Relaxed structures: P31c Si3N4(10-10) on Pnma GdScO3(100)

1 cell of Si3N4(10-10) on 1 of GdScO3(100), with [0001] along [001]; the film is strained by +2.1% and −2.9% in the plane and +0.2% along its normal. The learned potential PET-MAD placed the film on the substrate, for up to three pairs of terminations. DFT then relaxed up to 6 Å on each side of the interface, with the rest of the substrate held and the rest of the film rigid, and the same atoms of each slab alone.

The strained slab of P31c Si3N4(10-10) alone (48 N and 36 Si atoms), relaxed in r2SCAN+rVV10:
84
Lattice="5.4513 0 0 0 7.9097 0 0 0 33.6" pbc="T T F"
N 3.94 5.645 6.547
N 4.465 2.828 6.729
N 0.252 0.141 7.164
Si 3.716 4.156 7.251
Si 4.814 6.653 7.452
Si 4.694 1.563 7.756
Si 1.58 0.524 8.427
N 3.125 1.348 8.66
N 2.834 4.19 8.777
N 0.473 1.716 8.973
N 4.465 6.444 9.113
N 1.686 6.919 9.316
Si 2.95 5.756 9.576
Si 2.935 2.746 9.823
Si 0.227 6.775 10.262
Si 0.224 1.882 10.619
N 4.389 2.992 10.819
N 1.756 2.518 11.112
N 5.4 0.265 11.219
N 3.148 5.388 11.258
N 0.428 5.47 11.364
Si 4.53 4.465 11.72
Si 1.844 5.529 12.344
Si 1.88 2.545 12.849
Si 0.274 0.028 12.884
N 1.773 7.09 13.126
N 0.495 1.68 13.413
N 1.883 4.182 13.44
N 4.609 4.184 13.438
N 3.221 1.677 13.465
N 4.5 7.092 13.752
Si 3 0.028 13.992
Si 4.604 2.546 14.027
Si 4.603 5.538 14.538
Si 1.882 4.485 15.149
N 0.492 5.406 15.586
N 3.211 5.484 15.552
N 2.671 0.243 15.674
N 4.482 2.468 15.753
N 1.765 3.015 16.067
Si 2.982 1.818 16.332
Si 2.981 6.78 16.688
Si 0.256 2.822 16.908
Si 0.257 5.772 17.267
N 4.491 6.97 17.528
N 1.758 6.424 17.843
N 5.398 4.195 17.921
N 0.488 1.526 18.043
N 3.219 1.453 18.014
Si 4.608 0.529 18.447
Si 1.877 1.581 19.06
Si 0.274 3.983 19.605
Si 1.88 6.5 19.569
N 1.773 3.135 19.846
N 0.495 5.635 20.133
N 1.883 0.227 20.16
N 4.609 0.229 20.158
N 3.221 5.632 20.185
N 4.5 3.137 20.472
Si 3 3.982 20.712
Si 4.604 6.501 20.748
Si 4.603 1.583 21.259
Si 1.828 0.507 21.877
N 3.177 1.514 22.228
N 0.451 1.438 22.337
N 2.674 4.217 22.375
N 4.49 6.47 22.483
N 1.675 6.944 22.773
Si 2.961 5.832 22.978
Si 2.972 2.816 23.329
Si 0.224 6.698 23.772
Si 0.244 1.803 24.021
N 4.434 2.974 24.259
N 1.766 2.48 24.479
N 3.205 5.657 24.62
N 0.109 0.235 24.81
N 0.415 5.301 24.935
Si 4.321 4.477 25.159
Si 1.979 5.516 25.844
Si 2.095 2.698 26.141
Si 0.981 0.208 26.347
N 2.996 4.089 26.44
N 1.774 6.801 26.847
N 1.204 1.705 27.047

The interface (14 Gd, 48 N, 42 O, 14 Sc and 36 Si atoms), relaxed in r2SCAN+rVV10:
154
Lattice="5.4513 0 0 0 7.9097 0 0 0 53.76" pbc="T T F"
O 3.458 0.139 7.309
O 3.458 3.818 7.308
O 0.577 1.98 7.755
Gd 2.818 5.934 7.988
Sc 5.276 0.117 8.161
Sc 5.275 3.841 8.16
Gd 2.663 1.981 8.302
O 4.933 5.934 8.326
O 1.576 4.501 9.251
O 1.577 7.364 9.251
O 4.427 0.512 9.905
O 4.426 3.441 9.903
O 2.001 1.978 10.577
Gd 0.15 5.933 10.578
Sc 2.69 0.018 10.929
Sc 2.69 3.937 10.93
O 3.405 5.933 11.172
Gd 5.339 1.978 11.32
O 1.065 4.496 12.083
O 1.067 7.369 12.083
O 3.767 0.512 12.674
O 3.767 3.443 12.674
Gd 2.626 5.932 13.429
O 0.68 1.977 13.488
Sc 0 0 13.787
Sc 0 3.955 13.787
Gd 2.825 1.977 14.145
O 4.771 5.932 14.087
O 1.685 4.467 14.901
O 1.685 7.398 14.901
O 4.41 0.512 15.544
O 4.41 3.443 15.544
Gd 0.1 5.932 16.299
O 2.046 1.977 16.358
Sc 2.726 0 16.657
Sc 2.726 3.955 16.657
Gd 5.352 1.977 17.015
O 3.406 5.932 16.957
O 1.041 4.467 17.771
O 1.041 7.398 17.771
O 3.767 0.512 18.414
O 3.767 3.443 18.414
O 0.68 1.977 19.228
Gd 2.626 5.932 19.169
Sc 0 0 19.527
Sc 0 3.955 19.527
O 4.771 5.932 19.827
Gd 2.825 1.977 19.885
O 1.685 4.467 20.641
O 1.685 7.398 20.641
O 4.358 0.567 21.261
O 4.448 3.505 21.353
Gd 0.084 5.953 22.025
O 2.071 2.028 22.11
Sc 2.667 3.989 22.235
Sc 2.764 0.06 22.488
O 3.411 5.901 22.817
Gd 5.448 2.132 22.974
O 0.843 7.616 23.321
O 1.046 4.371 23.402
O 3.802 0.781 24.127
Gd 2.577 5.279 24.932
Sc 5.41 7.886 25.091
O 0.617 1.931 25.288
O 3.71 3.467 25.355
O 1.807 7.316 25.801
O 4.314 6.335 25.919
Gd 2.683 1.609 26.069
O 1.374 5.078 26.837
Sc 5.32 3.451 26.885
Si 1.494 6.653 27.289
Si 4.288 6.361 27.579
N 0.107 7.49 27.833
N 4.077 1.996 28.077
N 1.339 2.095 28.096
N 4.523 4.824 28.162
N 2.852 7.091 28.165
Si 0.016 1.148 28.636
Si 2.702 2.207 29.141
Si 4.271 4.598 29.817
Si 2.735 7.145 29.895
N 2.794 3.725 30.025
N 2.702 0.891 30.354
N 5.433 0.852 30.357
N 4.079 6.235 30.436
N 1.356 6.251 30.372
N 0.078 3.754 30.646
Si 1.58 4.586 30.9
Si 5.436 7.122 30.963
Si 5.436 2.213 31.449
Si 2.709 1.196 32.062
N 4.1 2.102 32.503
N 1.374 2.178 32.471
N 1.916 4.841 32.581
N 0.123 7.085 32.681
N 2.831 7.62 32.984
Si 1.614 6.423 33.249
Si 1.615 3.475 33.604
Si 4.34 7.427 33.825
Si 4.34 2.467 34.183
N 0.106 3.665 34.444
N 4.649 0.89 34.837
N 2.839 3.119 34.759
N 1.378 6.058 34.93
N 4.109 6.13 34.96
Si 5.439 5.134 35.363
Si 2.719 6.186 35.976
Si 4.322 0.678 36.521
Si 2.717 3.195 36.485
N 2.823 7.74 36.762
N 4.101 2.33 37.049
N 1.375 2.327 37.102
N 2.713 4.832 37.076
N 5.439 4.834 37.075
N 0.096 7.741 37.388
Si 1.597 0.677 37.628
Si 5.444 3.196 37.664
Si 5.445 6.187 38.175
Si 2.714 5.135 38.786
N 1.385 6.134 39.189
N 4.105 6.055 39.223
N 1.925 0.893 39.311
N 0.114 3.117 39.39
N 2.831 3.665 39.704
Si 1.614 2.468 39.969
Si 1.615 7.43 40.324
Si 4.34 3.472 40.545
Si 4.34 6.422 40.903
N 0.106 7.62 41.164
N 2.839 7.074 41.479
N 1.383 2.128 41.642
N 4.106 2.168 41.626
N 4.649 4.845 41.557
Si 5.444 1.206 42.045
Si 2.746 2.239 42.669
Si 2.755 7.162 43.188
Si 4.354 4.611 43.288
N 2.887 3.694 43.593
N 2.76 0.889 43.733
N 5.43 0.92 43.729
N 4.156 6.301 43.706
N 1.504 6.44 44.062
N 0.094 3.805 44.228
Si 0.024 7.2 44.228
Si 5.42 2.226 44.887
Si 1.756 3.942 44.947
Si 2.659 1.282 45.412
N 1.455 2.35 45.681
Si 1.774 6.38 45.864
N 4.234 1.739 46.036
N 0.162 7.112 46.039
N 2.221 4.883 46.218
N 2.747 7.707 46.37
Si 4.375 0.13 46.542

The strained slab of P31c Si3N4(10-10) alone (48 N and 36 Si atoms), relaxed in r2SCAN+rVV10:
84
Lattice="5.4513 0 0 0 7.9097 0 0 0 32" pbc="T T F"
Si 1.63 0.1 6.526
N 0.008 7.679 6.696
N 4.922 4.864 6.833
N 1.494 1.71 7.031
N 2.867 7.085 7.019
Si 4.475 6.36 7.207
N 4.164 2.328 7.379
Si 5.369 1.258 7.654
Si 4.462 3.921 8.108
Si 2.678 2.205 8.179
N 2.803 3.791 8.822
Si 2.723 7.186 8.832
N 4.212 6.431 8.999
N 0.021 0.872 9.338
N 2.687 0.905 9.349
N 0.153 3.669 9.448
N 1.41 6.285 9.352
Si 1.611 4.595 9.763
Si 0.015 7.144 9.883
Si 0.006 2.228 10.398
Si 2.709 1.198 11.035
N 4.101 2.116 11.437
N 1.366 2.153 11.446
N 1.892 4.82 11.485
N 0.088 7.036 11.598
N 2.823 7.606 11.914
Si 1.606 6.409 12.179
Si 1.607 3.462 12.534
Si 4.332 7.413 12.755
Si 4.332 2.454 13.113
N 0.097 3.651 13.374
N 2.83 3.105 13.689
N 4.641 0.876 13.767
N 1.37 6.044 13.86
N 4.1 6.116 13.89
Si 5.431 5.12 14.293
Si 2.711 6.172 14.906
Si 2.709 3.181 15.415
Si 4.314 0.664 15.451
N 2.815 7.726 15.692
N 1.367 2.313 16.032
N 4.093 2.316 15.979
N 2.705 4.818 16.006
N 5.431 4.82 16.005
N 0.088 7.728 16.318
Si 1.589 0.663 16.558
Si 5.436 3.182 16.594
Si 5.436 6.174 17.105
Si 2.706 5.121 17.716
N 1.377 6.12 18.119
N 1.917 0.879 18.241
N 4.097 6.042 18.153
N 0.106 3.104 18.32
N 2.823 3.651 18.634
Si 1.606 2.454 18.899
Si 1.607 7.416 19.254
Si 4.332 3.459 19.475
Si 4.332 6.408 19.833
N 0.097 7.606 20.094
N 2.83 7.06 20.409
N 4.641 4.831 20.487
N 1.375 2.115 20.572
N 4.098 2.154 20.556
Si 5.436 1.193 20.975
Si 2.737 2.225 21.599
Si 2.747 7.148 22.118
Si 4.346 4.597 22.218
N 2.878 3.68 22.523
N 4.148 6.287 22.636
N 2.752 0.875 22.663
N 5.422 0.906 22.659
N 1.496 6.426 22.992
N 0.085 3.791 23.158
Si 0.016 7.186 23.158
Si 5.412 2.212 23.817
Si 1.748 3.928 23.876
Si 2.651 1.268 24.342
N 1.447 2.336 24.611
Si 1.766 6.366 24.794
N 4.226 1.725 24.966
N 0.153 7.098 24.97
N 2.213 4.869 25.148
N 2.739 7.693 25.3
Si 4.367 0.116 25.472
